Relaxed structures: Fm-3m HfO2(111) on P63/mmc K3P(0001)

7 cells of HfO2(111) on 3 of K3P(0001), with [12-3] along [1-100]; the film is strained by +3.7% and +3.7% in the plane and −3.9% along its normal. The learned potential PET-MAD placed the film on the substrate, for up to three pairs of terminations. DFT then relaxed up to 6 Å on each side of the interface, with the rest of the substrate held and the rest of the film rigid, and the same atoms of each slab alone.

The interface (49 Hf, 45 K, 98 O and 15 P atoms), relaxed in r2SCAN+rVV10:
207
Lattice="0 9.7718 0 -8.4627 -4.8859 0 0 0 57.6" pbc="T T F"
K -8.454 -1.627 6.647
K -5.633 3.259 6.647
K -2.812 8.145 6.647
K -5.633 -0.002 8.39
P -2.825 1.619 8.405
K -8.454 4.884 8.39
K -2.812 4.884 8.39
P -5.646 6.505 8.405
P -0.004 6.505 8.405
K -5.643 3.255 10.098
K -0.001 3.255 10.098
K -2.822 8.141 10.098
K -5.642 -3.257 11.728
K -2.821 1.629 11.728
K 0 6.515 11.728
P -2.821 -1.629 13.412
K -5.642 0 13.412
K 0 0 13.412
P -5.642 3.257 13.412
P 0 3.257 13.412
K -2.821 4.886 13.412
K -5.642 -3.257 15.095
K -2.821 1.629 15.095
K 0 6.515 15.095
K -2.821 -1.629 16.712
K -5.642 3.257 16.712
K 0 3.257 16.712
P -5.642 -3.257 18.395
K -5.642 0 18.395
K 0 0 18.395
P -2.821 1.629 18.395
K -2.821 4.886 18.395
P 0 6.515 18.395
K -2.821 -1.629 20.078
K -5.642 3.257 20.078
K 0 3.257 20.078
K -5.642 -3.257 21.695
K -2.821 1.629 21.695
K 0 6.515 21.695
P -2.821 -1.629 23.379
K -5.642 0 23.379
K 0 0 23.379
P -5.642 3.257 23.379
P 0 3.257 23.379
K -2.821 4.886 23.379
K -5.642 -3.257 25.062
K -2.821 1.629 25.062
K 0 6.515 25.062
K -0.276 3.1 26.849
K -2.548 7.991 26.849
K -5.648 3.579 26.851
K -5.649 0.009 27.248
P -5.667 -3.114 28.335
P -8.347 1.583 28.336
P -2.939 1.562 28.336
K -0.012 0.009 29.138
K -2.83 4.897 29.177
K -3.669 -1.194 30.092
K -7.701 -1.108 30.095
K -5.602 2.343 30.099
O -0.706 3.597 32.387
O -5.065 3.725 32.388
O -2.772 7.433 32.389
O -5.917 -1.867 32.666
O -0.028 0.033 32.684
O -3.897 0.77 32.669
O -7.191 1.205 32.671
Hf -8.174 -2.811 33.361
Hf -1.955 -0.712 33.36
Hf -3.584 2.711 33.379
Hf -6.881 3.622 33.359
Hf -0.565 5.387 33.375
Hf -4.395 6.663 33.376
Hf -5.668 0.034 33.486
O -1.713 1.59 33.918
O -2.849 4.917 33.897
O -6.302 5.603 33.917
O -0.532 7.568 33.919
O -3.965 -1.287 34.25
O -7.665 -0.783 34.25
O -5.377 2.172 34.252
O -8.107 -2.991 35.402
O -1.83 -0.563 35.401
O -7.072 3.658 35.4
O -3.261 2.842 35.505
O -0.843 5.6 35.502
O -4.44 6.316 35.502
O -5.669 0.034 35.585
Hf -2.848 4.92 36.068
Hf -1.579 1.435 36.153
Hf -6.5 5.562 36.152
Hf -0.465 7.762 36.152
Hf -4.163 -1.434 36.277
Hf -7.693 -0.538 36.276
Hf -5.151 2.072 36.277
O -6.111 -2.079 36.845
O -3.618 0.707 36.845
O -7.278 1.473 36.845
O -1.178 3.495 36.83
O -4.919 4.186 36.828
O -2.449 7.079 36.829
O -0.027 0.033 36.953
O -4.057 -1.362 38.345
O -7.684 -0.664 38.345
O -1.639 1.43 38.345
O -5.266 2.128 38.345
O -2.848 4.92 38.345
O -6.475 5.617 38.345
O -0.43 7.712 38.345
Hf -6.071 -2.06 39.008
Hf -0.026 0.034 39.008
Hf -3.653 0.732 39.008
Hf -7.28 1.43 39.008
Hf -1.235 3.524 39.008
Hf -4.862 4.222 39.008
Hf -2.444 7.014 39.008
O -8.087 -2.759 39.672
O -2.042 -0.665 39.672
O -5.669 0.033 39.672
O -3.252 2.825 39.672
O -6.878 3.523 39.672
O -0.834 5.617 39.672
O -4.46 6.315 39.672
O -6.072 -2.06 41.141
O -0.028 0.034 41.141
O -3.654 0.732 41.141
O -7.281 1.43 41.141
O -1.236 3.524 41.141
O -4.863 4.222 41.141
O -2.445 7.013 41.141
Hf -8.086 -2.758 41.804
Hf -2.041 -0.664 41.804
Hf -5.668 0.034 41.804
Hf -3.25 2.826 41.804
Hf -6.877 3.524 41.804
Hf -0.832 5.618 41.804
Hf -4.459 6.316 41.804
O -4.057 -1.363 42.468
O -7.684 -0.665 42.468
O -1.639 1.429 42.468
O -5.266 2.127 42.468
O -2.849 4.919 42.468
O -6.475 5.617 42.468
O -0.431 7.711 42.468
O -8.087 -2.758 43.937
O -2.042 -0.664 43.937
O -5.669 0.034 43.937
O -3.251 2.826 43.937
O -6.878 3.524 43.937
O -0.833 5.617 43.937
O -4.46 6.315 43.937
Hf -4.056 -1.362 44.6
Hf -7.683 -0.664 44.6
Hf -1.638 1.43 44.6
Hf -5.265 2.128 44.6
Hf -2.847 4.92 44.6
Hf -6.474 5.618 44.6
Hf -0.429 7.712 44.6
O -6.072 -2.061 45.264
O -0.028 0.033 45.264
O -3.654 0.731 45.264
O -7.281 1.429 45.264
O -1.237 3.523 45.264
O -4.863 4.221 45.264
O -2.446 7.013 45.264
O -4.057 -1.364 46.747
O -7.684 -0.666 46.747
O -1.639 1.428 46.747
O -5.266 2.126 46.747
O -2.848 4.918 46.747
O -6.475 5.616 46.747
O -0.43 7.71 46.747
Hf -6.08 -2.061 47.412
Hf -0.036 0.033 47.412
Hf -3.663 0.731 47.412
Hf -7.289 1.429 47.412
Hf -1.245 3.523 47.412
Hf -4.872 4.221 47.412
Hf -2.454 7.013 47.412
O -8.086 -2.76 48.097
O -2.042 -0.666 48.097
O -5.669 0.032 48.097
O -3.251 2.824 48.097
O -6.878 3.522 48.097
O -0.833 5.616 48.097
O -4.46 6.314 48.097
O -6.073 -2.061 49.498
O -0.028 0.033 49.498
O -3.655 0.731 49.498
O -7.282 1.429 49.498
O -1.237 3.523 49.498
O -4.864 4.221 49.498
O -2.446 7.013 49.498
Hf -8.092 -2.768 50.175
Hf -2.048 -0.674 50.175
Hf -5.675 0.024 50.175
Hf -3.257 2.816 50.175
Hf -6.883 3.514 50.175
Hf -0.839 5.608 50.175
Hf -4.465 6.306 50.175
O -4.057 -1.361 50.897
O -7.684 -0.663 50.897
O -1.639 1.431 50.897
O -5.266 2.129 50.897
O -2.848 4.921 50.897
O -6.475 5.619 50.897
O -0.43 7.713 50.897

The strained slab of Fm-3m HfO2(111) alone (49 Hf and 98 O atoms), relaxed in r2SCAN+rVV10:
147
Lattice="0 9.7718 0 -8.4627 -4.8859 0 0 0 32" pbc="T T F"
O -5.646 -1.909 6.847
O -7.375 0.992 6.847
O -3.998 1.04 6.846
O -0.031 0.038 6.963
O -1.335 3.454 6.976
O -4.884 4.346 6.978
O -2.339 6.977 6.976
Hf -5.672 0.041 7.529
Hf -3.424 2.834 7.667
Hf -0.752 5.474 7.669
Hf -4.377 6.47 7.667
Hf -8.409 -2.828 7.776
Hf -1.821 -0.897 7.776
Hf -6.788 3.842 7.776
O -1.77 1.314 8.344
O -6.521 5.794 8.343
O -0.266 7.666 8.343
O -3.81 -1.264 8.41
O -7.737 -0.92 8.409
O -5.474 2.304 8.41
O -2.85 4.926 8.422
O -5.674 0.039 9.675
O -3.297 2.756 9.748
O -4.51 6.397 9.748
O -8.219 -2.865 9.844
O -1.883 -0.713 9.844
O -6.917 3.698 9.844
O -0.749 5.625 9.75
Hf -4.088 -1.362 10.449
Hf -7.679 -0.632 10.449
Hf -5.251 2.113 10.449
Hf -1.672 1.398 10.507
Hf -2.852 4.925 10.459
Hf -6.497 5.668 10.506
Hf -0.387 7.711 10.507
O -6.095 -2.014 11.131
O -3.683 0.701 11.13
O -7.24 1.433 11.131
O -1.281 3.545 11.124
O -4.833 4.255 11.123
O -2.443 6.976 11.123
O -0.031 0.04 11.236
O -4.061 -1.356 12.625
O -7.688 -0.658 12.625
O -1.643 1.436 12.625
O -5.27 2.134 12.625
O -2.852 4.926 12.625
O -6.479 5.624 12.625
O -0.434 7.718 12.625
Hf -6.075 -2.053 13.288
Hf -0.03 0.041 13.288
Hf -3.657 0.739 13.288
Hf -7.284 1.437 13.288
Hf -1.239 3.531 13.288
Hf -4.866 4.229 13.288
Hf -2.448 7.021 13.288
O -8.091 -2.752 13.952
O -2.046 -0.658 13.952
O -5.673 0.04 13.952
O -3.256 2.832 13.952
O -6.882 3.53 13.952
O -0.838 5.624 13.952
O -4.464 6.322 13.952
O -6.076 -2.054 15.421
O -0.032 0.04 15.421
O -3.658 0.738 15.421
O -7.285 1.436 15.421
O -1.24 3.53 15.421
O -4.867 4.228 15.421
O -2.449 7.02 15.421
Hf -8.09 -2.751 16.084
Hf -2.045 -0.657 16.084
Hf -5.672 0.041 16.084
Hf -3.254 2.833 16.084
Hf -6.881 3.531 16.084
Hf -0.836 5.625 16.084
Hf -4.463 6.323 16.084
O -4.061 -1.356 16.748
O -7.688 -0.658 16.748
O -1.643 1.436 16.748
O -5.27 2.134 16.748
O -2.852 4.926 16.748
O -6.479 5.624 16.748
O -0.435 7.718 16.748
O -8.091 -2.752 18.217
O -2.046 -0.658 18.217
O -5.673 0.04 18.217
O -3.255 2.832 18.217
O -6.882 3.53 18.217
O -0.837 5.624 18.217
O -4.464 6.322 18.217
Hf -4.06 -1.355 18.88
Hf -7.687 -0.657 18.88
Hf -1.642 1.437 18.88
Hf -5.269 2.135 18.88
Hf -2.851 4.927 18.88
Hf -6.478 5.625 18.88
Hf -0.433 7.719 18.88
O -6.076 -2.054 19.544
O -0.032 0.04 19.544
O -3.659 0.738 19.544
O -7.285 1.436 19.544
O -1.241 3.53 19.544
O -4.867 4.228 19.544
O -2.45 7.02 19.544
O -4.061 -1.357 21.027
O -7.688 -0.659 21.027
O -1.643 1.435 21.027
O -5.27 2.133 21.027
O -2.852 4.925 21.027
O -6.479 5.623 21.027
O -0.434 7.717 21.027
Hf -6.084 -2.054 21.692
Hf -0.04 0.04 21.692
Hf -3.666 0.737 21.692
Hf -7.293 1.435 21.692
Hf -1.249 3.529 21.692
Hf -4.875 4.227 21.692
Hf -2.458 7.019 21.692
O -8.091 -2.753 22.377
O -2.046 -0.659 22.377
O -5.673 0.039 22.377
O -3.255 2.831 22.377
O -6.882 3.529 22.377
O -0.837 5.623 22.377
O -4.464 6.321 22.377
O -6.077 -2.055 23.779
O -0.032 0.039 23.779
O -3.659 0.737 23.779
O -7.286 1.435 23.779
O -1.241 3.529 23.779
O -4.868 4.227 23.779
O -2.45 7.019 23.779
Hf -8.096 -2.761 24.455
Hf -2.052 -0.667 24.455
Hf -5.678 0.031 24.455
Hf -3.261 2.823 24.455
Hf -6.887 3.52 24.455
Hf -0.843 5.614 24.455
Hf -4.47 6.312 24.455
O -4.061 -1.355 25.177
O -7.688 -0.657 25.177
O -1.643 1.437 25.177
O -5.27 2.135 25.177
O -2.852 4.927 25.177
O -6.479 5.625 25.177
O -0.434 7.719 25.177
